Relaxed structures from a DFT study of Al(CH3CH(CH2)CH3)(acac) adsorbed on Al-terminated RuAl(100)

They can include metastable forms and reference structures, such as a clean host or a free molecule. Learned potentials proposed many of the starting structures, and made any amorphous part.

A slab (Al73C9H16O2Ru54), relaxed in rev-vdW-DF2 with the first 72 atoms held:
154
Lattice="12.6974 0 0 0 12.6974 0 0 0 27.5" pbc="T T F"
Al 0 0 6
Al 4.233 0 6
Al 8.465 0 6
Al 2.116 2.116 6
Al 6.349 2.116 6
Al 10.581 2.116 6
Al 0 4.233 6
Al 4.233 4.233 6
Al 8.465 4.233 6
Al 2.116 6.349 6
Al 6.349 6.349 6
Al 10.581 6.349 6
Al 0 8.465 6
Al 4.233 8.465 6
Al 8.465 8.465 6
Al 2.116 10.581 6
Al 6.349 10.581 6
Al 10.581 10.581 6
Ru 2.116 0 7.496
Ru 6.349 0 7.496
Ru 10.581 0 7.496
Ru 0 2.116 7.496
Ru 4.233 2.116 7.496
Ru 8.465 2.116 7.496
Ru 2.116 4.233 7.496
Ru 6.349 4.233 7.496
Ru 10.581 4.233 7.496
Ru 0 6.349 7.496
Ru 4.233 6.349 7.496
Ru 8.465 6.349 7.496
Ru 2.116 8.465 7.496
Ru 6.349 8.465 7.496
Ru 10.581 8.465 7.496
Ru 0 10.581 7.496
Ru 4.233 10.581 7.496
Ru 8.465 10.581 7.496
Al 0 0 8.993
Al 4.233 0 8.993
Al 8.465 0 8.993
Al 2.116 2.116 8.993
Al 6.349 2.116 8.993
Al 10.581 2.116 8.993
Al 0 4.233 8.993
Al 4.233 4.233 8.993
Al 8.465 4.233 8.993
Al 2.116 6.349 8.993
Al 6.349 6.349 8.993
Al 10.581 6.349 8.993
Al 0 8.465 8.993
Al 4.233 8.465 8.993
Al 8.465 8.465 8.993
Al 2.116 10.581 8.993
Al 6.349 10.581 8.993
Al 10.581 10.581 8.993
Ru 2.116 0 10.489
Ru 6.349 0 10.489
Ru 10.581 0 10.489
Ru 0 2.116 10.489
Ru 4.233 2.116 10.489
Ru 8.465 2.116 10.489
Ru 2.116 4.233 10.489
Ru 6.349 4.233 10.489
Ru 10.581 4.233 10.489
Ru 0 6.349 10.489
Ru 4.233 6.349 10.489
Ru 8.465 6.349 10.489
Ru 2.116 8.465 10.489
Ru 6.349 8.465 10.489
Ru 10.581 8.465 10.489
Ru 0 10.581 10.489
Ru 4.233 10.581 10.489
Ru 8.465 10.581 10.489
Al 2.116 2.102 11.943
Al 4.255 4.241 11.94
Al 8.457 8.463 11.948
Al 10.581 10.591 11.942
Al 8.464 0.007 11.951
Al 6.358 2.115 11.951
Al 10.581 2.145 11.979
Al 8.493 4.234 11.982
Al 12.665 4.218 11.976
Al 10.559 6.319 11.981
Al 2.126 6.365 11.966
Al 6.336 6.35 11.965
Al 0.012 8.48 11.952
Al 4.223 8.456 11.965
Al 2.114 10.567 11.963
Al 6.345 10.582 11.951
Al 0.003 12.695 11.954
Al 4.234 12.692 11.951
Ru 2.153 4.242 13.443
Ru 12.681 6.346 13.436
Ru 6.351 0 13.526
Ru 0.004 2.116 13.516
Ru 4.247 2.11 13.514
Ru 8.477 2.127 13.529
Ru 6.342 4.232 13.516
Ru 8.467 6.351 13.532
Ru 6.337 8.466 13.518
Ru 10.581 8.487 13.486
Ru 4.23 10.576 13.53
Ru 8.459 10.592 13.522
Ru 12.693 10.58 13.539
Ru 2.121 12.687 13.524
Ru 10.582 12.691 13.515
Ru 4.193 6.343 13.586
Ru 2.104 8.429 13.566
Ru 10.615 4.261 13.926
Al 2.127 2.128 14.734
Al 8.456 8.474 14.749
Al 0.01 0.007 14.776
Al 8.462 0.01 14.777
Al 10.595 2.027 14.816
Al 6.36 2.113 14.776
Al 0.209 4.234 14.816
Al 4.218 4.219 14.77
Al 8.38 4.242 14.821
Al 6.34 6.354 14.77
Al 12.687 8.431 14.789
Al 4.22 8.462 14.792
Al 2.111 10.559 14.773
Al 6.347 10.579 14.774
Al 10.576 10.576 14.765
Al 4.233 12.695 14.771
Al 10.581 6.526 14.876
Al 2.009 6.304 14.976
Al 11.015 4.511 16.602
O 0.188 4.602 16.64
O 10.809 6.371 16.772
C 1.11 5.749 16.907
H 2.738 4.411 17.416
C 0.382 6.917 17.416
C 11.753 7.223 17.36
H 10.441 8.931 17.373
H 9.714 2.558 17.64
C 2.175 5.243 17.871
H 1.007 7.653 17.933
C 10.127 3.496 18.064
H 2.892 6.046 18.104
C 11.117 8.384 18.054
H 0.105 2.656 18.337
H 9.233 4.095 18.335
H 11.872 9.083 18.439
H 11.702 1.273 18.554
H 1.741 4.875 18.818
H 10.502 8.026 18.897
C 12.078 2.196 19.027
C 10.928 3.16 19.335
H 12.129 4.983 19.373
H 12.615 1.909 19.944
H 10.25 2.647 20.046
C 11.434 4.428 20.025
H 10.601 5.104 20.275
H 11.97 4.192 20.958

A slab (Al73C9H16O2Ru54), relaxed in rev-vdW-DF2 with the first 72 atoms held:
154
Lattice="12.6974 0 0 0 12.6974 0 0 0 27.5" pbc="T T F"
Al 0 0 6
Al 4.233 0 6
Al 8.465 0 6
Al 2.116 2.116 6
Al 6.349 2.116 6
Al 10.581 2.116 6
Al 0 4.233 6
Al 4.233 4.233 6
Al 8.465 4.233 6
Al 2.116 6.349 6
Al 6.349 6.349 6
Al 10.581 6.349 6
Al 0 8.465 6
Al 4.233 8.465 6
Al 8.465 8.465 6
Al 2.116 10.581 6
Al 6.349 10.581 6
Al 10.581 10.581 6
Ru 2.116 0 7.496
Ru 6.349 0 7.496
Ru 10.581 0 7.496
Ru 0 2.116 7.496
Ru 4.233 2.116 7.496
Ru 8.465 2.116 7.496
Ru 2.116 4.233 7.496
Ru 6.349 4.233 7.496
Ru 10.581 4.233 7.496
Ru 0 6.349 7.496
Ru 4.233 6.349 7.496
Ru 8.465 6.349 7.496
Ru 2.116 8.465 7.496
Ru 6.349 8.465 7.496
Ru 10.581 8.465 7.496
Ru 0 10.581 7.496
Ru 4.233 10.581 7.496
Ru 8.465 10.581 7.496
Al 0 0 8.993
Al 4.233 0 8.993
Al 8.465 0 8.993
Al 2.116 2.116 8.993
Al 6.349 2.116 8.993
Al 10.581 2.116 8.993
Al 0 4.233 8.993
Al 4.233 4.233 8.993
Al 8.465 4.233 8.993
Al 2.116 6.349 8.993
Al 6.349 6.349 8.993
Al 10.581 6.349 8.993
Al 0 8.465 8.993
Al 4.233 8.465 8.993
Al 8.465 8.465 8.993
Al 2.116 10.581 8.993
Al 6.349 10.581 8.993
Al 10.581 10.581 8.993
Ru 2.116 0 10.489
Ru 6.349 0 10.489
Ru 10.581 0 10.489
Ru 0 2.116 10.489
Ru 4.233 2.116 10.489
Ru 8.465 2.116 10.489
Ru 2.116 4.233 10.489
Ru 6.349 4.233 10.489
Ru 10.581 4.233 10.489
Ru 0 6.349 10.489
Ru 4.233 6.349 10.489
Ru 8.465 6.349 10.489
Ru 2.116 8.465 10.489
Ru 6.349 8.465 10.489
Ru 10.581 8.465 10.489
Ru 0 10.581 10.489
Ru 4.233 10.581 10.489
Ru 8.465 10.581 10.489
Al 10.589 2.138 11.941
Al 2.112 6.34 11.947
Al 4.242 8.465 11.939
Al 8.452 12.696 11.944
Al 0.015 0.009 11.966
Al 2.107 2.107 11.964
Al 6.344 2.118 11.95
Al 0.001 4.22 11.965
Al 4.233 4.229 11.95
Al 8.463 4.242 11.951
Al 6.357 6.347 11.95
Al 10.583 6.378 11.984
Al 12.667 8.443 11.983
Al 8.494 8.464 11.981
Al 10.566 10.548 11.979
Al 2.129 10.593 11.951
Al 6.348 10.585 11.953
Al 4.218 12.696 11.962
Ru 10.592 0.036 13.447
Ru 12.693 10.565 13.44
Ru 6.338 0.006 13.522
Ru 4.227 2.114 13.529
Ru 8.459 2.13 13.516
Ru 2.117 4.22 13.517
Ru 6.349 4.234 13.524
Ru 10.58 4.226 13.516
Ru 4.242 6.342 13.517
Ru 0.001 6.352 13.535
Ru 8.476 6.361 13.532
Ru 2.143 8.465 13.483
Ru 6.341 8.466 13.509
Ru 4.23 10.578 13.533
Ru 8.466 10.583 13.522
Ru 12.692 2.077 13.586
Ru 2.08 12.686 13.564
Ru 10.61 8.5 13.954
Al 8.475 0.011 14.734
Al 2.126 6.34 14.747
Al 2.114 2.104 14.792
Al 6.346 2.117 14.771
Al 10.568 2.102 14.771
Al 0.005 4.224 14.771
Al 4.231 4.231 14.773
Al 8.461 4.244 14.777
Al 6.354 6.346 14.771
Al 10.589 6.26 14.827
Al 4.234 8.46 14.764
Al 8.369 8.477 14.826
Al 2.084 10.573 14.785
Al 6.352 10.59 14.769
Al 10.581 10.794 14.827
Al 4.211 12.691 14.771
Al 0.189 8.464 14.874
Al 12.656 12.594 14.981
Al 10.903 8.905 16.61
O 10.973 10.773 16.647
O 0.056 8.691 16.777
C 12.117 11.694 16.914
H 8.025 8.25 17.007
H 2.628 8.351 17.347
C 0.904 9.641 17.361
C 0.593 10.966 17.416
H 10.774 0.611 17.456
C 11.609 0.041 17.899
H 8.61 10.543 17.868
H 1.331 11.594 17.927
C 2.079 9.013 18.04
H 10.071 7.004 18.081
C 9.895 8.097 18.11
C 8.384 8.374 18.069
H 12.408 0.756 18.151
H 2.772 9.773 18.426
H 6.977 10.019 18.365
H 7.751 6.337 18.528
C 8.054 9.811 18.473
H 6.483 7.564 18.795
H 11.242 12.276 18.833
C 7.564 7.364 18.875
H 1.738 8.384 18.88
H 10.303 8.44 19.08
H 8.325 9.976 19.529
H 7.843 7.416 19.941

A slab (Al73C9H16O2Ru54), relaxed in rev-vdW-DF2 with the first 72 atoms held:
154
Lattice="12.6974 0 0 0 12.6974 0 0 0 27.5" pbc="T T F"
Al 0 0 6
Al 4.233 0 6
Al 8.465 0 6
Al 2.116 2.116 6
Al 6.349 2.116 6
Al 10.581 2.116 6
Al 0 4.233 6
Al 4.233 4.233 6
Al 8.465 4.233 6
Al 2.116 6.349 6
Al 6.349 6.349 6
Al 10.581 6.349 6
Al 0 8.465 6
Al 4.233 8.465 6
Al 8.465 8.465 6
Al 2.116 10.581 6
Al 6.349 10.581 6
Al 10.581 10.581 6
Ru 2.116 0 7.496
Ru 6.349 0 7.496
Ru 10.581 0 7.496
Ru 0 2.116 7.496
Ru 4.233 2.116 7.496
Ru 8.465 2.116 7.496
Ru 2.116 4.233 7.496
Ru 6.349 4.233 7.496
Ru 10.581 4.233 7.496
Ru 0 6.349 7.496
Ru 4.233 6.349 7.496
Ru 8.465 6.349 7.496
Ru 2.116 8.465 7.496
Ru 6.349 8.465 7.496
Ru 10.581 8.465 7.496
Ru 0 10.581 7.496
Ru 4.233 10.581 7.496
Ru 8.465 10.581 7.496
Al 0 0 8.993
Al 4.233 0 8.993
Al 8.465 0 8.993
Al 2.116 2.116 8.993
Al 6.349 2.116 8.993
Al 10.581 2.116 8.993
Al 0 4.233 8.993
Al 4.233 4.233 8.993
Al 8.465 4.233 8.993
Al 2.116 6.349 8.993
Al 6.349 6.349 8.993
Al 10.581 6.349 8.993
Al 0 8.465 8.993
Al 4.233 8.465 8.993
Al 8.465 8.465 8.993
Al 2.116 10.581 8.993
Al 6.349 10.581 8.993
Al 10.581 10.581 8.993
Ru 2.116 0 10.489
Ru 6.349 0 10.489
Ru 10.581 0 10.489
Ru 0 2.116 10.489
Ru 4.233 2.116 10.489
Ru 8.465 2.116 10.489
Ru 2.116 4.233 10.489
Ru 6.349 4.233 10.489
Ru 10.581 4.233 10.489
Ru 0 6.349 10.489
Ru 4.233 6.349 10.489
Ru 8.465 6.349 10.489
Ru 2.116 8.465 10.489
Ru 6.349 8.465 10.489
Ru 10.581 8.465 10.489
Ru 0 10.581 10.489
Ru 4.233 10.581 10.489
Ru 8.465 10.581 10.489
Al 10.58 2.13 11.943
Al 6.349 6.339 11.942
Al 4.224 8.467 11.948
Al 0.023 12.689 11.94
Al 8.432 0.015 11.976
Al 2.126 2.118 11.95
Al 6.348 2.087 11.979
Al 0.001 4.238 11.951
Al 4.232 4.225 11.951
Al 8.468 4.235 11.954
Al 2.113 6.348 11.951
Al 10.579 6.363 11.963
Al 8.477 8.45 11.952
Al 12.688 8.474 11.965
Al 2.103 10.58 11.965
Al 6.327 10.611 11.981
Al 10.591 10.565 11.966
Al 4.261 12.695 11.982
Ru 8.448 10.584 13.436
Ru 10.618 12.688 13.444
Ru 2.109 0.001 13.516
Ru 0.014 2.122 13.515
Ru 4.244 2.106 13.528
Ru 8.468 2.117 13.516
Ru 2.118 4.233 13.526
Ru 6.35 4.239 13.515
Ru 10.586 4.242 13.524
Ru 4.226 6.338 13.522
Ru 8.461 6.35 13.539
Ru 12.695 6.354 13.53
Ru 6.349 8.443 13.485
Ru 2.104 8.464 13.518
Ru 4.234 10.578 13.531
Ru 10.569 8.501 13.566
Ru 12.657 10.587 13.586
Ru 6.382 12.668 13.925
Al 10.592 2.105 14.734
Al 4.224 8.456 14.748
Al 12.683 0.014 14.77
Al 2.127 2.119 14.776
Al 6.362 2.205 14.816
Al 0.001 4.234 14.771
Al 4.23 4.223 14.777
Al 8.474 4.226 14.776
Al 2.114 6.351 14.774
Al 6.343 6.354 14.765
Al 10.575 6.371 14.773
Al 8.454 8.499 14.789
Al 12.684 8.468 14.792
Al 2.107 10.576 14.77
Al 4.147 12.687 14.82
Al 8.672 12.696 14.818
Al 6.349 10.404 14.875
Al 10.473 10.626 14.977
O 8.65 12.328 16.642
Al 6.779 12.417 16.601
O 6.574 10.558 16.771
C 9.572 11.181 16.908
H 6.204 7.999 17.372
C 7.518 9.706 17.358
C 8.844 10.012 17.416
H 11.198 12.52 17.421
H 5.482 1.678 17.637
H 9.469 9.276 17.933
C 10.634 11.687 17.875
C 5.877 0.731 18.057
C 6.882 8.544 18.053
H 11.352 10.884 18.109
H 4.972 0.138 18.304
H 8.548 1.554 18.385
H 7.637 7.844 18.436
H 7.451 2.939 18.611
H 10.198 12.053 18.821
H 6.269 8.902 18.897
C 7.816 2.007 19.073
C 6.657 1.043 19.348
H 7.856 11.915 19.379
H 8.342 2.275 20.003
C 7.147 12.459 20.026
H 5.969 1.548 20.055
H 6.307 11.781 20.245
H 7.662 12.678 20.974

A slab (Al73C9H16O2Ru54), relaxed in rev-vdW-DF2 with the first 72 atoms held:
154
Lattice="12.6974 0 0 0 12.6974 0 0 0 27.5" pbc="T T F"
Al 0 0 6
Al 4.233 0 6
Al 8.465 0 6
Al 2.116 2.116 6
Al 6.349 2.116 6
Al 10.581 2.116 6
Al 0 4.233 6
Al 4.233 4.233 6
Al 8.465 4.233 6
Al 2.116 6.349 6
Al 6.349 6.349 6
Al 10.581 6.349 6
Al 0 8.465 6
Al 4.233 8.465 6
Al 8.465 8.465 6
Al 2.116 10.581 6
Al 6.349 10.581 6
Al 10.581 10.581 6
Ru 2.116 0 7.496
Ru 6.349 0 7.496
Ru 10.581 0 7.496
Ru 0 2.116 7.496
Ru 4.233 2.116 7.496
Ru 8.465 2.116 7.496
Ru 2.116 4.233 7.496
Ru 6.349 4.233 7.496
Ru 10.581 4.233 7.496
Ru 0 6.349 7.496
Ru 4.233 6.349 7.496
Ru 8.465 6.349 7.496
Ru 2.116 8.465 7.496
Ru 6.349 8.465 7.496
Ru 10.581 8.465 7.496
Ru 0 10.581 7.496
Ru 4.233 10.581 7.496
Ru 8.465 10.581 7.496
Al 0 0 8.993
Al 4.233 0 8.993
Al 8.465 0 8.993
Al 2.116 2.116 8.993
Al 6.349 2.116 8.993
Al 10.581 2.116 8.993
Al 0 4.233 8.993
Al 4.233 4.233 8.993
Al 8.465 4.233 8.993
Al 2.116 6.349 8.993
Al 6.349 6.349 8.993
Al 10.581 6.349 8.993
Al 0 8.465 8.993
Al 4.233 8.465 8.993
Al 8.465 8.465 8.993
Al 2.116 10.581 8.993
Al 6.349 10.581 8.993
Al 10.581 10.581 8.993
Ru 2.116 0 10.489
Ru 6.349 0 10.489
Ru 10.581 0 10.489
Ru 0 2.116 10.489
Ru 4.233 2.116 10.489
Ru 8.465 2.116 10.489
Ru 2.116 4.233 10.489
Ru 6.349 4.233 10.489
Ru 10.581 4.233 10.489
Ru 0 6.349 10.489
Ru 4.233 6.349 10.489
Ru 8.465 6.349 10.489
Ru 2.116 8.465 10.489
Ru 6.349 8.465 10.489
Ru 10.581 8.465 10.489
Ru 0 10.581 10.489
Ru 4.233 10.581 10.489
Ru 8.465 10.581 10.489
Al 4.243 0 11.94
Al 2.113 2.126 11.948
Al 8.463 4.223 11.95
Al 10.59 6.327 11.94
Al 8.452 8.467 11.943
Al 8.495 0 11.98
Al 12.666 0.022 11.982
Al 6.356 2.117 11.951
Al 10.584 2.087 11.984
Al 0.001 4.245 11.965
Al 4.233 4.236 11.951
Al 6.343 6.347 11.95
Al 2.107 6.358 11.965
Al 0.015 8.456 11.966
Al 4.218 8.467 11.963
Al 2.13 10.568 11.951
Al 6.347 10.578 11.954
Al 10.567 10.613 11.979
Ru 10.591 8.427 13.448
Ru 12.694 10.596 13.439
Ru 2.143 0 13.479
Ru 6.342 -0.001 13.513
Ru 0 2.115 13.537
Ru 4.244 2.122 13.523
Ru 8.475 2.104 13.528
Ru 2.117 4.245 13.517
Ru 6.347 4.231 13.524
Ru 10.58 4.239 13.515
Ru 8.458 6.337 13.51
Ru 4.227 6.351 13.529
Ru 6.339 8.46 13.523
Ru 4.232 10.585 13.537
Ru 8.466 10.579 13.519
Ru 12.692 6.389 13.585
Ru 2.079 8.476 13.565
Ru 10.612 12.664 13.944
Al 2.125 2.125 14.747
Al 8.475 8.453 14.734
Al 4.228 0.004 14.764
Al 6.361 2.119 14.777
Al 10.588 2.205 14.83
Al 0.004 4.243 14.771
Al 4.23 4.235 14.774
Al 8.46 4.225 14.771
Al 6.347 6.347 14.77
Al 2.113 6.361 14.793
Al 10.567 6.358 14.771
Al 4.21 8.471 14.771
Al 10.581 10.37 14.824
Al 2.084 10.59 14.784
Al 6.355 10.572 14.774
Al 8.374 12.686 14.819
Al 0.188 0 14.869
Al 12.653 8.57 14.982
Al 10.895 12.258 16.603
O 10.957 10.396 16.65
O 0.055 12.463 16.764
C 12.101 9.471 16.917
H 10.089 2.359 17.03
H 2.62 0.109 17.353
H 10.756 7.854 17.444
C 0.577 10.193 17.423
C 0.897 11.516 17.359
C 11.588 8.422 17.893
H 1.308 9.563 17.942
H 8.867 0.214 18.008
C 2.068 12.145 18.044
C 9.944 0.462 18.088
H 12.309 1.933 18.113
C 10.121 1.99 18.094
H 12.387 7.706 18.145
H 8.007 2.471 18.336
H 2.759 11.386 18.435
H 11.613 3.503 18.599
C 11.479 2.411 18.657
C 8.975 2.719 18.799
H 9.105 3.813 18.759
H 11.217 8.88 18.828
H 1.722 0.078 18.881
H 10.268 0.048 19.062
H 11.556 2.117 19.717
H 8.93 2.419 19.858
